Relaxed surfaces of Ba3MoN4 (Pbca)

Miller indices refer to the conventional cell with roughly a = 10.4 Å, b = 12.2 Å, c = 10.9 Å. A slab's termination, or an adsorbate's site, needn't be the most stable one. Unless it was free, the lattice is the bulk crystal's, which may come from another functional.

A (021) slab with S added as an adsorbate (48 Ba, 16 Mo, 64 N and 1 S atoms), relaxed in r2SCAN with the first 82 atoms held:
129
Lattice="10.3995 0 0 0 24.9292 0 0 0 26.242" pbc="T T F"
Ba 8.053 0.118 6.779
Ba 7.546 12.583 6.779
N 6.635 8.918 6.947
N 8.964 21.383 6.947
N 7.097 2.535 7.048
Ba 7.494 6.346 6.974
N 8.502 15 7.048
Ba 8.105 18.811 6.974
N 9.532 4.379 7.694
N 6.067 16.843 7.694
Ba 4.186 8.768 7.875
Ba 1.014 21.233 7.875
Ba 1.316 2.609 8.28
Mo 8.334 3.104 8.29
Ba 4.981 3.475 8.279
Ba 3.883 15.073 8.28
Mo 7.265 15.568 8.29
Ba 0.219 15.939 8.279
Mo 7.432 9.304 8.543
Mo 8.167 21.769 8.543
N 9.333 1.536 8.637
N 8.344 10.96 8.609
N 6.266 14 8.637
N 7.255 23.425 8.609
N 4.729 6.13 8.665
Ba 0.499 9.686 8.659
N 0.471 18.595 8.665
Ba 4.701 22.151 8.659
N 8.594 7.86 8.842
N 7.005 20.325 8.842
N 3.024 11.16 8.922
N 2.176 23.624 8.922
N 3.816 1.385 9.524
N 1.384 13.85 9.524
N 2.169 7.584 9.55
N 3.031 20.048 9.55
N 7.3 3.767 9.737
Ba 10.261 5.942 9.661
N 8.299 16.231 9.737
Ba 5.338 18.406 9.661
N 6.073 9.23 9.836
N 9.526 21.695 9.836
N 2.316 4.508 9.888
Mo 3.298 6.122 9.877
N 2.884 16.973 9.888
Mo 1.902 18.587 9.877
Ba 5.535 11.866 10.078
Mo 2.092 12.219 10.129
Ba 10.065 24.33 10.078
Mo 3.108 24.683 10.129
Ba 6.456 0.649 10.252
Ba 9.143 13.113 10.252
Ba 6.618 6.539 10.644
Ba 8.981 19.003 10.644
N 0.7 11.149 10.813
N 4.499 23.614 10.813
N 4.028 6.475 11.542
Ba 3.208 9.125 11.549
N 1.171 18.94 11.542
Ba 1.992 21.59 11.549
N 1.985 0.198 11.55
N 3.215 12.662 11.55
Ba 3.223 2.779 11.809
Ba 1.976 15.244 11.809
Ba 8.423 9.685 11.933
Ba 7.176 22.15 11.933
Ba 8.407 3.339 12.193
N 9.228 5.99 12.2
N 7.185 12.267 12.192
Ba 7.192 15.804 12.193
N 6.371 18.454 12.2
N 8.414 24.732 12.192
N 5.9 1.316 12.929
N 9.699 13.78 12.929
Ba 1.418 5.926 13.098
Ba 3.781 18.39 13.098
Ba 1.256 11.816 13.49
Ba 3.944 24.28 13.49
Mo 7.292 0.246 13.613
Mo 8.307 12.71 13.613
Ba 0.335 0.599 13.664
Ba 4.865 13.063 13.664
N 7.432 7.885 13.739
Mo 8.432 6.334 13.815
N 0.823 3.256 13.855
N 4.338 15.715 13.898
Mo 7.103 18.811 13.865
N 8.084 20.426 13.852
N 2.184 8.668 14.004
N 3.091 21.175 14.008
N 7.307 4.906 14.096
Ba 4.977 6.537 14.119
Ba 0.141 18.999 14.086
N 9.009 11.071 14.209
N 8.235 17.353 14.192
N 6.582 23.545 14.214
N 8.209 1.297 14.833
N 7.389 13.788 14.812
N 3.315 4.623 14.881
N 1.809 17.072 14.894
N 3.127 1.521 15.053
Ba 5.647 2.78 15.06
N 4.255 10.903 15.101
N 2.085 13.963 15.105
Ba 9.905 15.244 15.077
N 5.673 18.805 15.077
N 1.051 23.404 15.11
Mo 2.183 3.159 15.152
N 9.915 6.327 15.168
Mo 2.977 15.629 15.185
Ba 10.252 9.112 15.495
Mo 3.193 9.384 15.452
Ba 5.412 21.46 15.463
Mo 2.062 21.843 15.458
Ba 9.078 22.321 15.475
Ba 6.551 9.725 15.583
Ba 9.337 3.605 15.919
Ba 6.221 16.167 15.868
N 4.356 8.118 16.109
N 0.874 20.562 16.062
N 1.947 10.053 16.638
N 3.303 22.431 16.685
N 1.382 3.436 16.763
Ba 2.108 6.088 16.845
S 9.32 6.578 16.834
N 3.768 16 16.787
Ba 2.901 18.577 16.77
Ba 2.335 24.857 16.941
Ba 2.955 12.389 16.956

A (021) slab with S added as an adsorbate (48 Ba, 16 Mo, 64 N and 1 S atoms), relaxed in r2SCAN with the first 82 atoms held:
129
Lattice="10.3995 0 0 0 24.9292 0 0 0 26.242" pbc="T T F"
Ba 8.053 0.118 6.779
Ba 7.546 12.583 6.779
N 6.635 8.918 6.947
N 8.964 21.383 6.947
N 7.097 2.535 7.048
Ba 7.494 6.346 6.974
N 8.502 15 7.048
Ba 8.105 18.811 6.974
N 9.532 4.379 7.694
N 6.067 16.843 7.694
Ba 4.186 8.768 7.875
Ba 1.014 21.233 7.875
Ba 1.316 2.609 8.28
Mo 8.334 3.104 8.29
Ba 4.981 3.475 8.279
Ba 3.883 15.073 8.28
Mo 7.265 15.568 8.29
Ba 0.219 15.939 8.279
Mo 7.432 9.304 8.543
Mo 8.167 21.769 8.543
N 9.333 1.536 8.637
N 8.344 10.96 8.609
N 6.266 14 8.637
N 7.255 23.425 8.609
N 4.729 6.13 8.665
Ba 0.499 9.686 8.659
N 0.471 18.595 8.665
Ba 4.701 22.151 8.659
N 8.594 7.86 8.842
N 7.005 20.325 8.842
N 3.024 11.16 8.922
N 2.176 23.624 8.922
N 3.816 1.385 9.524
N 1.384 13.85 9.524
N 2.169 7.584 9.55
N 3.031 20.048 9.55
N 7.3 3.767 9.737
Ba 10.261 5.942 9.661
N 8.299 16.231 9.737
Ba 5.338 18.406 9.661
N 6.073 9.23 9.836
N 9.526 21.695 9.836
N 2.316 4.508 9.888
Mo 3.298 6.122 9.877
N 2.884 16.973 9.888
Mo 1.902 18.587 9.877
Ba 5.535 11.866 10.078
Mo 2.092 12.219 10.129
Ba 10.065 24.33 10.078
Mo 3.108 24.683 10.129
Ba 6.456 0.649 10.252
Ba 9.143 13.113 10.252
Ba 6.618 6.539 10.644
Ba 8.981 19.003 10.644
N 0.7 11.149 10.813
N 4.499 23.614 10.813
N 4.028 6.475 11.542
Ba 3.208 9.125 11.549
N 1.171 18.94 11.542
Ba 1.992 21.59 11.549
N 1.985 0.198 11.55
N 3.215 12.662 11.55
Ba 3.223 2.779 11.809
Ba 1.976 15.244 11.809
Ba 8.423 9.685 11.933
Ba 7.176 22.15 11.933
Ba 8.407 3.339 12.193
N 9.228 5.99 12.2
N 7.185 12.267 12.192
Ba 7.192 15.804 12.193
N 6.371 18.454 12.2
N 8.414 24.732 12.192
N 5.9 1.316 12.929
N 9.699 13.78 12.929
Ba 1.418 5.926 13.098
Ba 3.781 18.39 13.098
Ba 1.256 11.816 13.49
Ba 3.944 24.28 13.49
Mo 7.292 0.246 13.613
Mo 8.307 12.71 13.613
Ba 0.335 0.599 13.664
Ba 4.865 13.063 13.664
N 0.865 3.236 13.896
Mo 8.503 6.344 13.871
N 7.542 7.968 13.881
N 4.323 15.701 13.897
Mo 7.099 18.803 13.868
N 8.079 20.419 13.86
N 2.193 8.67 14.038
N 3.104 21.172 13.998
Ba 5.06 6.539 14.099
Ba 0.135 18.982 14.08
N 7.36 4.89 14.193
N 9.022 11.074 14.203
N 8.227 17.34 14.195
N 6.585 23.544 14.219
N 8.221 1.306 14.82
N 7.369 13.758 14.821
N 3.366 4.625 14.902
N 1.801 17.07 14.906
N 3.136 1.519 15.137
Ba 5.686 2.78 15.079
N 9.938 6.326 15.079
N 4.157 10.936 15.115
N 2.044 13.969 15.118
Ba 9.896 15.232 15.102
N 5.667 18.793 15.077
N 1.062 23.389 15.107
Mo 2.216 3.172 15.195
Mo 2.962 15.62 15.187
Mo 2.069 21.825 15.448
Ba 10.157 8.986 15.477
Mo 3.186 9.375 15.479
Ba 6.57 9.921 15.504
Ba 5.42 21.45 15.463
Ba 9.083 22.314 15.468
Ba 9.358 3.682 15.869
Ba 6.208 16.152 15.872
N 0.88 20.541 16.046
N 4.401 8.161 16.054
N 1.908 9.932 16.746
N 3.305 22.401 16.686
N 1.406 3.567 16.786
Ba 2.167 6.106 16.775
N 3.754 15.97 16.791
Ba 2.884 18.566 16.784
Ba 2.815 12.436 17.028
Ba 2.344 24.808 16.966
S 0.958 10.118 18.136

A (021) slab with S added as an adsorbate (48 Ba, 16 Mo, 64 N and 1 S atoms), relaxed in r2SCAN with the first 82 atoms held:
129
Lattice="10.3995 0 0 0 24.9292 0 0 0 26.242" pbc="T T F"
Ba 8.053 0.118 6.779
Ba 7.546 12.583 6.779
N 6.635 8.918 6.947
N 8.964 21.383 6.947
N 7.097 2.535 7.048
Ba 7.494 6.346 6.974
N 8.502 15 7.048
Ba 8.105 18.811 6.974
N 9.532 4.379 7.694
N 6.067 16.843 7.694
Ba 4.186 8.768 7.875
Ba 1.014 21.233 7.875
Ba 1.316 2.609 8.28
Mo 8.334 3.104 8.29
Ba 4.981 3.475 8.279
Ba 3.883 15.073 8.28
Mo 7.265 15.568 8.29
Ba 0.219 15.939 8.279
Mo 7.432 9.304 8.543
Mo 8.167 21.769 8.543
N 9.333 1.536 8.637
N 8.344 10.96 8.609
N 6.266 14 8.637
N 7.255 23.425 8.609
N 4.729 6.13 8.665
Ba 0.499 9.686 8.659
N 0.471 18.595 8.665
Ba 4.701 22.151 8.659
N 8.594 7.86 8.842
N 7.005 20.325 8.842
N 3.024 11.16 8.922
N 2.176 23.624 8.922
N 3.816 1.385 9.524
N 1.384 13.85 9.524
N 2.169 7.584 9.55
N 3.031 20.048 9.55
N 7.3 3.767 9.737
Ba 10.261 5.942 9.661
N 8.299 16.231 9.737
Ba 5.338 18.406 9.661
N 6.073 9.23 9.836
N 9.526 21.695 9.836
N 2.316 4.508 9.888
Mo 3.298 6.122 9.877
N 2.884 16.973 9.888
Mo 1.902 18.587 9.877
Ba 5.535 11.866 10.078
Mo 2.092 12.219 10.129
Ba 10.065 24.33 10.078
Mo 3.108 24.683 10.129
Ba 6.456 0.649 10.252
Ba 9.143 13.113 10.252
Ba 6.618 6.539 10.644
Ba 8.981 19.003 10.644
N 0.7 11.149 10.813
N 4.499 23.614 10.813
N 4.028 6.475 11.542
Ba 3.208 9.125 11.549
N 1.171 18.94 11.542
Ba 1.992 21.59 11.549
N 1.985 0.198 11.55
N 3.215 12.662 11.55
Ba 3.223 2.779 11.809
Ba 1.976 15.244 11.809
Ba 8.423 9.685 11.933
Ba 7.176 22.15 11.933
Ba 8.407 3.339 12.193
N 9.228 5.99 12.2
N 7.185 12.267 12.192
Ba 7.192 15.804 12.193
N 6.371 18.454 12.2
N 8.414 24.732 12.192
N 5.9 1.316 12.929
N 9.699 13.78 12.929
Ba 1.418 5.926 13.098
Ba 3.781 18.39 13.098
Ba 1.256 11.816 13.49
Ba 3.944 24.28 13.49
Mo 7.292 0.246 13.613
Mo 8.307 12.71 13.613
Ba 0.335 0.599 13.664
Ba 4.865 13.063 13.664
N 7.5 7.948 13.846
N 0.849 3.286 13.933
Mo 8.484 6.335 13.861
N 4.33 15.7 13.905
Mo 7.102 18.811 13.866
N 8.082 20.425 13.855
Ba 5.066 6.525 14.049
N 2.105 8.721 13.99
N 3.088 21.182 14.013
Ba 0.143 19.013 14.093
N 7.367 4.862 14.206
N 9.01 11.074 14.224
N 8.234 17.352 14.194
N 6.587 23.55 14.23
N 8.225 1.331 14.807
N 3.396 4.559 14.827
N 7.374 13.77 14.815
N 3.075 1.518 14.926
N 1.804 17.069 14.894
Ba 5.671 2.768 15.126
Mo 2.229 3.146 15.128
N 9.896 6.312 15.073
N 4.158 10.903 15.116
N 2.069 13.963 15.134
Ba 9.904 15.251 15.078
N 5.669 18.803 15.076
N 1.044 23.415 15.104
Mo 2.97 15.628 15.197
Mo 3.141 9.342 15.449
Ba 10.201 8.96 15.466
Ba 6.54 9.855 15.462
Ba 5.414 21.463 15.469
Mo 2.063 21.867 15.462
Ba 9.086 22.329 15.493
Ba 9.339 3.739 15.906
Ba 6.215 16.168 15.87
N 4.314 8.032 16.051
N 0.877 20.583 16.068
N 1.91 9.921 16.685
N 3.313 22.458 16.683
N 3.765 16.02 16.791
Ba 2.906 18.593 16.762
N 1.445 3.396 16.885
Ba 2.589 6.049 16.953
Ba 2.87 12.339 16.961
Ba 2.409 24.9 16.993
S 2.739 3.167 18.078

A (021) slab (48 Ba, 16 Mo and 64 N atoms), relaxed in HSE06+D4 with the first 82 atoms held:
128
Lattice="10.3995 0 0 0 24.9292 0 0 0 26.242" pbc="T T F"
Ba 8.053 0.118 6.779
Ba 7.546 12.583 6.779
N 6.635 8.918 6.947
N 8.964 21.383 6.947
N 7.097 2.535 7.048
Ba 7.494 6.346 6.974
N 8.502 15 7.048
Ba 8.105 18.811 6.974
N 9.532 4.379 7.694
N 6.067 16.843 7.694
Ba 4.186 8.768 7.875
Ba 1.014 21.233 7.875
Ba 1.316 2.609 8.28
Mo 8.334 3.104 8.29
Ba 4.981 3.475 8.279
Ba 3.883 15.073 8.28
Mo 7.265 15.568 8.29
Ba 0.219 15.939 8.279
Mo 7.432 9.304 8.543
Mo 8.167 21.769 8.543
N 9.333 1.536 8.637
N 8.344 10.96 8.609
N 6.266 14 8.637
N 7.255 23.425 8.609
N 4.729 6.13 8.665
Ba 0.499 9.686 8.659
N 0.471 18.595 8.665
Ba 4.701 22.151 8.659
N 8.594 7.86 8.842
N 7.005 20.325 8.842
N 3.024 11.16 8.922
N 2.176 23.624 8.922
N 3.816 1.385 9.524
N 1.384 13.85 9.524
N 2.169 7.584 9.55
N 3.031 20.048 9.55
N 7.3 3.767 9.737
Ba 10.261 5.942 9.661
N 8.299 16.231 9.737
Ba 5.338 18.406 9.661
N 6.073 9.23 9.836
N 9.526 21.695 9.836
N 2.316 4.508 9.888
Mo 3.298 6.122 9.877
N 2.884 16.973 9.888
Mo 1.902 18.587 9.877
Ba 5.535 11.866 10.078
Mo 2.092 12.219 10.129
Ba 10.065 24.33 10.078
Mo 3.108 24.683 10.129
Ba 6.456 0.649 10.252
Ba 9.143 13.113 10.252
Ba 6.618 6.539 10.644
Ba 8.981 19.003 10.644
N 0.7 11.149 10.813
N 4.499 23.614 10.813
N 4.028 6.475 11.542
Ba 3.208 9.125 11.549
N 1.171 18.94 11.542
Ba 1.992 21.59 11.549
N 1.985 0.198 11.55
N 3.215 12.662 11.55
Ba 3.223 2.779 11.809
Ba 1.976 15.244 11.809
Ba 8.423 9.685 11.933
Ba 7.176 22.15 11.933
Ba 8.407 3.339 12.193
N 9.228 5.99 12.2
N 7.185 12.267 12.192
Ba 7.192 15.804 12.193
N 6.371 18.454 12.2
N 8.414 24.732 12.192
N 5.9 1.316 12.929
N 9.699 13.78 12.929
Ba 1.418 5.926 13.098
Ba 3.781 18.39 13.098
Ba 1.256 11.816 13.49
Ba 3.944 24.28 13.49
Mo 7.292 0.246 13.613
Mo 8.307 12.71 13.613
Ba 0.335 0.599 13.664
Ba 4.865 13.063 13.664
Mo 8.498 6.338 13.842
N 7.513 7.938 13.814
Mo 7.101 18.802 13.842
N 8.086 20.403 13.814
N 0.875 3.223 13.886
N 4.324 15.688 13.886
Ba 5.076 6.481 14.035
N 2.07 8.704 13.951
Ba 0.124 18.945 14.035
N 3.129 21.169 13.951
N 7.383 4.879 14.165
N 9.008 11.086 14.208
N 8.216 17.344 14.165
N 6.592 23.551 14.208
N 8.213 1.3 14.803
N 3.392 4.583 14.842
N 7.386 13.765 14.803
N 1.807 17.047 14.842
Ba 5.692 2.775 15.037
N 9.921 6.338 15.039
N 4.113 10.898 15.029
Ba 9.907 15.24 15.037
N 5.678 18.803 15.039
N 1.086 23.362 15.029
N 3.123 1.501 15.11
N 2.076 13.965 15.11
Mo 2.231 3.157 15.16
Mo 2.969 15.622 15.16
Ba 10.186 8.983 15.405
Mo 3.12 9.342 15.375
Ba 6.487 9.817 15.382
Ba 5.413 21.447 15.405
Mo 2.08 21.806 15.375
Ba 9.112 22.282 15.382
Ba 9.404 3.707 15.816
Ba 6.195 16.171 15.816
N 4.312 8.068 15.948
N 0.888 20.532 15.948
N 1.904 9.909 16.619
N 3.295 22.374 16.619
N 1.445 3.577 16.735
Ba 2.325 6.095 16.714
N 3.755 16.041 16.735
Ba 2.875 18.56 16.714
Ba 2.85 12.299 16.891
Ba 2.349 24.764 16.891

A (021) slab with O added as an adsorbate (48 Ba, 16 Mo, 64 N and 1 O atoms), relaxed in HSE06+D4 with the first 82 atoms held:
129
Lattice="10.3995 0 0 0 24.9292 0 0 0 26.242" pbc="T T F"
Ba 8.053 0.118 6.779
Ba 7.546 12.583 6.779
N 6.635 8.918 6.947
N 8.964 21.383 6.947
N 7.097 2.535 7.048
Ba 7.494 6.346 6.974
N 8.502 15 7.048
Ba 8.105 18.811 6.974
N 9.532 4.379 7.694
N 6.067 16.843 7.694
Ba 4.186 8.768 7.875
Ba 1.014 21.233 7.875
Ba 1.316 2.609 8.28
Mo 8.334 3.104 8.29
Ba 4.981 3.475 8.279
Ba 3.883 15.073 8.28
Mo 7.265 15.568 8.29
Ba 0.219 15.939 8.279
Mo 7.432 9.304 8.543
Mo 8.167 21.769 8.543
N 9.333 1.536 8.637
N 8.344 10.96 8.609
N 6.266 14 8.637
N 7.255 23.425 8.609
N 4.729 6.13 8.665
Ba 0.499 9.686 8.659
N 0.471 18.595 8.665
Ba 4.701 22.151 8.659
N 8.594 7.86 8.842
N 7.005 20.325 8.842
N 3.024 11.16 8.922
N 2.176 23.624 8.922
N 3.816 1.385 9.524
N 1.384 13.85 9.524
N 2.169 7.584 9.55
N 3.031 20.048 9.55
N 7.3 3.767 9.737
Ba 10.261 5.942 9.661
N 8.299 16.231 9.737
Ba 5.338 18.406 9.661
N 6.073 9.23 9.836
N 9.526 21.695 9.836
N 2.316 4.508 9.888
Mo 3.298 6.122 9.877
N 2.884 16.973 9.888
Mo 1.902 18.587 9.877
Ba 5.535 11.866 10.078
Mo 2.092 12.219 10.129
Ba 10.065 24.33 10.078
Mo 3.108 24.683 10.129
Ba 6.456 0.649 10.252
Ba 9.143 13.113 10.252
Ba 6.618 6.539 10.644
Ba 8.981 19.003 10.644
N 0.7 11.149 10.813
N 4.499 23.614 10.813
N 4.028 6.475 11.542
Ba 3.208 9.125 11.549
N 1.171 18.94 11.542
Ba 1.992 21.59 11.549
N 1.985 0.198 11.55
N 3.215 12.662 11.55
Ba 3.223 2.779 11.809
Ba 1.976 15.244 11.809
Ba 8.423 9.685 11.933
Ba 7.176 22.15 11.933
Ba 8.407 3.339 12.193
N 9.228 5.99 12.2
N 7.185 12.267 12.192
Ba 7.192 15.804 12.193
N 6.371 18.454 12.2
N 8.414 24.732 12.192
N 5.9 1.316 12.929
N 9.699 13.78 12.929
Ba 1.418 5.926 13.098
Ba 3.781 18.39 13.098
Ba 1.256 11.816 13.49
Ba 3.944 24.28 13.49
Mo 7.292 0.246 13.613
Mo 8.307 12.71 13.613
Ba 0.335 0.599 13.664
Ba 4.865 13.063 13.664
Mo 8.437 6.343 13.793
N 7.445 7.898 13.761
Mo 7.101 18.805 13.842
N 8.086 20.405 13.813
N 0.836 3.239 13.868
N 4.327 15.698 13.883
N 2.117 8.651 13.971
Ba 0.125 18.957 14.039
N 3.12 21.18 13.957
N 7.322 4.922 14.113
Ba 4.998 6.506 14.081
N 9 11.079 14.207
N 8.216 17.347 14.166
N 6.594 23.551 14.211
N 8.196 1.313 14.803
N 3.334 4.593 14.842
N 7.387 13.768 14.802
N 1.811 17.058 14.841
N 3.116 1.504 15.041
Ba 5.663 2.767 15.022
N 9.959 6.308 15.022
N 4.127 10.909 15.006
Ba 9.906 15.243 15.033
N 5.677 18.808 15.039
N 1.072 23.37 15.034
Mo 2.2 3.147 15.133
N 2.076 13.975 15.092
Mo 2.97 15.629 15.153
Mo 3.135 9.359 15.387
Ba 6.467 9.827 15.407
Ba 5.406 21.455 15.407
Mo 2.074 21.819 15.383
Ba 9.104 22.284 15.388
Ba 10.203 8.978 15.494
Ba 6.195 16.174 15.816
Ba 9.401 3.752 15.871
N 4.366 8.149 15.992
N 0.891 20.538 15.962
O 9.999 6.482 16.44
N 1.911 9.974 16.605
N 3.293 22.401 16.616
N 1.417 3.465 16.731
N 3.753 16.038 16.732
Ba 2.879 18.564 16.71
Ba 2.169 6.045 16.81
Ba 2.866 12.33 16.885
Ba 2.337 24.802 16.871

A (021) slab with S added as an adsorbate (48 Ba, 16 Mo, 64 N and 1 S atoms), relaxed in HSE06+D4 with the first 82 atoms held:
129
Lattice="10.3995 0 0 0 24.9292 0 0 0 26.242" pbc="T T F"
Ba 8.053 0.118 6.779
Ba 7.546 12.583 6.779
N 6.635 8.918 6.947
N 8.964 21.383 6.947
N 7.097 2.535 7.048
Ba 7.494 6.346 6.974
N 8.502 15 7.048
Ba 8.105 18.811 6.974
N 9.532 4.379 7.694
N 6.067 16.843 7.694
Ba 4.186 8.768 7.875
Ba 1.014 21.233 7.875
Ba 1.316 2.609 8.28
Mo 8.334 3.104 8.29
Ba 4.981 3.475 8.279
Ba 3.883 15.073 8.28
Mo 7.265 15.568 8.29
Ba 0.219 15.939 8.279
Mo 7.432 9.304 8.543
Mo 8.167 21.769 8.543
N 9.333 1.536 8.637
N 8.344 10.96 8.609
N 6.266 14 8.637
N 7.255 23.425 8.609
N 4.729 6.13 8.665
Ba 0.499 9.686 8.659
N 0.471 18.595 8.665
Ba 4.701 22.151 8.659
N 8.594 7.86 8.842
N 7.005 20.325 8.842
N 3.024 11.16 8.922
N 2.176 23.624 8.922
N 3.816 1.385 9.524
N 1.384 13.85 9.524
N 2.169 7.584 9.55
N 3.031 20.048 9.55
N 7.3 3.767 9.737
Ba 10.261 5.942 9.661
N 8.299 16.231 9.737
Ba 5.338 18.406 9.661
N 6.073 9.23 9.836
N 9.526 21.695 9.836
N 2.316 4.508 9.888
Mo 3.298 6.122 9.877
N 2.884 16.973 9.888
Mo 1.902 18.587 9.877
Ba 5.535 11.866 10.078
Mo 2.092 12.219 10.129
Ba 10.065 24.33 10.078
Mo 3.108 24.683 10.129
Ba 6.456 0.649 10.252
Ba 9.143 13.113 10.252
Ba 6.618 6.539 10.644
Ba 8.981 19.003 10.644
N 0.7 11.149 10.813
N 4.499 23.614 10.813
N 4.028 6.475 11.542
Ba 3.208 9.125 11.549
N 1.171 18.94 11.542
Ba 1.992 21.59 11.549
N 1.985 0.198 11.55
N 3.215 12.662 11.55
Ba 3.223 2.779 11.809
Ba 1.976 15.244 11.809
Ba 8.423 9.685 11.933
Ba 7.176 22.15 11.933
Ba 8.407 3.339 12.193
N 9.228 5.99 12.2
N 7.185 12.267 12.192
Ba 7.192 15.804 12.193
N 6.371 18.454 12.2
N 8.414 24.732 12.192
N 5.9 1.316 12.929
N 9.699 13.78 12.929
Ba 1.418 5.926 13.098
Ba 3.781 18.39 13.098
Ba 1.256 11.816 13.49
Ba 3.944 24.28 13.49
Mo 7.292 0.246 13.613
Mo 8.307 12.71 13.613
Ba 0.335 0.599 13.664
Ba 4.865 13.063 13.664
Mo 8.503 6.339 13.846
N 7.549 7.955 13.832
Mo 7.099 18.792 13.846
N 8.085 20.39 13.811
N 0.869 3.212 13.883
N 1.925 8.623 13.901
N 4.35 15.703 13.881
N 3.123 21.151 13.944
Ba 5.081 6.457 14.028
Ba 0.114 18.952 14.013
N 9.023 11.145 14.132
N 7.38 4.881 14.166
N 8.204 17.318 14.178
N 6.588 23.55 14.205
N 4.046 10.769 14.732
N 8.212 1.297 14.806
N 3.386 4.575 14.834
N 1.765 17.019 14.78
N 7.347 13.714 14.941
Ba 5.688 2.765 15.044
N 5.677 18.82 15.036
N 1.088 23.361 15.016
N 3.123 1.493 15.102
N 9.916 6.333 15.055
N 2.106 13.976 15.099
Ba 9.984 15.253 15.111
Mo 2.979 15.645 15.137
Mo 2.227 3.146 15.153
Mo 3.025 9.3 15.261
Ba 10.112 8.978 15.436
Ba 6.342 9.802 15.434
Ba 5.411 21.444 15.407
Mo 2.072 21.8 15.362
Ba 9.112 22.276 15.382
Ba 9.4 3.699 15.817
N 4.224 8.049 15.901
Ba 6.172 16.213 15.915
N 0.864 20.538 15.93
S 6.559 13.09 16.361
N 1.881 9.991 16.503
N 3.283 22.357 16.612
N 1.441 3.554 16.73
Ba 2.308 6.085 16.703
N 3.7 16.145 16.714
Ba 2.814 18.582 16.712
Ba 3.125 12.31 16.779
Ba 2.348 24.756 16.887

A (021) slab with CO added as an adsorbate (48 Ba, 1 C, 16 Mo, 64 N and 1 O atoms), relaxed in r2SCAN with the first 64 atoms held:
130
Lattice="10.3995 0 0 0 24.9292 0 0 0 26.242" pbc="T T F"
Ba 8.053 0.118 6.779
Ba 7.546 12.583 6.779
N 6.635 8.918 6.947
N 8.964 21.383 6.947
N 7.097 2.535 7.048
Ba 7.494 6.346 6.974
N 8.502 15 7.048
Ba 8.105 18.811 6.974
N 9.532 4.379 7.694
N 6.067 16.843 7.694
Ba 4.186 8.768 7.875
Ba 1.014 21.233 7.875
Ba 1.316 2.609 8.28
Mo 8.334 3.104 8.29
Ba 4.981 3.475 8.279
Ba 3.883 15.073 8.28
Mo 7.265 15.568 8.29
Ba 0.219 15.939 8.279
Mo 7.432 9.304 8.543
Mo 8.167 21.769 8.543
N 9.333 1.536 8.637
N 8.344 10.96 8.609
N 6.266 14 8.637
N 7.255 23.425 8.609
N 4.729 6.13 8.665
Ba 0.499 9.686 8.659
N 0.471 18.595 8.665
Ba 4.701 22.151 8.659
N 8.594 7.86 8.842
N 7.005 20.325 8.842
N 3.024 11.16 8.922
N 2.176 23.624 8.922
N 3.816 1.385 9.524
N 1.384 13.85 9.524
N 2.169 7.584 9.55
N 3.031 20.048 9.55
N 7.3 3.767 9.737
Ba 10.261 5.942 9.661
N 8.299 16.231 9.737
Ba 5.338 18.406 9.661
N 6.073 9.23 9.836
N 9.526 21.695 9.836
N 2.316 4.508 9.888
Mo 3.298 6.122 9.877
N 2.884 16.973 9.888
Mo 1.902 18.587 9.877
Ba 5.535 11.866 10.078
Mo 2.092 12.219 10.129
Ba 10.065 24.33 10.078
Mo 3.108 24.683 10.129
Ba 6.456 0.649 10.252
Ba 9.143 13.113 10.252
Ba 6.618 6.539 10.644
Ba 8.981 19.003 10.644
N 0.7 11.149 10.813
N 4.499 23.614 10.813
N 4.028 6.475 11.542
Ba 3.208 9.125 11.549
N 1.171 18.94 11.542
Ba 1.992 21.59 11.549
N 1.985 0.198 11.55
N 3.215 12.662 11.55
Ba 3.223 2.779 11.809
Ba 1.976 15.244 11.809
Ba 8.435 9.7 11.923
Ba 7.177 22.141 11.939
Ba 8.402 3.32 12.176
N 9.231 5.963 12.168
N 7.176 12.255 12.199
Ba 7.18 15.821 12.193
N 6.386 18.491 12.201
N 8.416 24.726 12.19
N 5.905 1.312 12.923
N 9.687 13.803 12.914
Ba 1.425 5.868 13.11
Ba 3.791 18.436 13.081
Ba 1.271 11.825 13.528
Ba 3.947 24.277 13.489
Mo 7.294 0.242 13.611
Mo 8.314 12.719 13.604
Ba 0.337 0.592 13.659
Ba 4.855 13.086 13.664
Mo 8.503 6.322 13.833
N 0.875 3.235 13.882
N 7.591 7.971 13.867
N 4.355 15.751 13.858
Mo 7.107 18.823 13.875
N 8.085 20.437 13.879
N 3.098 21.185 14.009
Ba 5.074 6.533 14.112
N 2.171 8.811 14.128
Ba 0.142 19.019 14.082
N 7.349 4.879 14.167
N 9.042 11.092 14.195
N 8.235 17.357 14.194
N 6.589 23.541 14.221
N 8.229 1.296 14.817
N 7.377 13.759 14.824
N 3.386 4.59 14.897
N 1.841 17.146 14.901
N 9.94 6.311 15.029
N 2.05 14.046 15.027
N 3.145 1.497 15.11
Ba 5.687 2.777 15.072
Ba 9.903 15.262 15.069
Mo 2.982 15.675 15.138
N 5.674 18.807 15.085
N 1.048 23.397 15.124
Mo 2.227 3.149 15.186
N 4.085 11.072 15.26
Ba 6.469 10.043 15.424
Ba 9.992 8.913 15.497
Ba 5.421 21.466 15.474
Mo 2.068 21.841 15.464
Ba 9.074 22.34 15.483
Mo 3.155 9.397 15.575
Ba 9.37 3.667 15.849
N 4.543 8.295 15.946
Ba 6.225 16.161 15.861
N 0.901 20.543 16.074
N 3.309 22.422 16.693
N 1.407 3.481 16.784
N 3.768 15.899 16.767
Ba 2.899 18.61 16.775
Ba 2.172 6.077 16.899
N 1.767 10.392 17.011
Ba 2.986 12.694 17.002
Ba 2.334 24.844 16.967
C 1.826 9.116 17.207
O 1.085 8.314 17.898
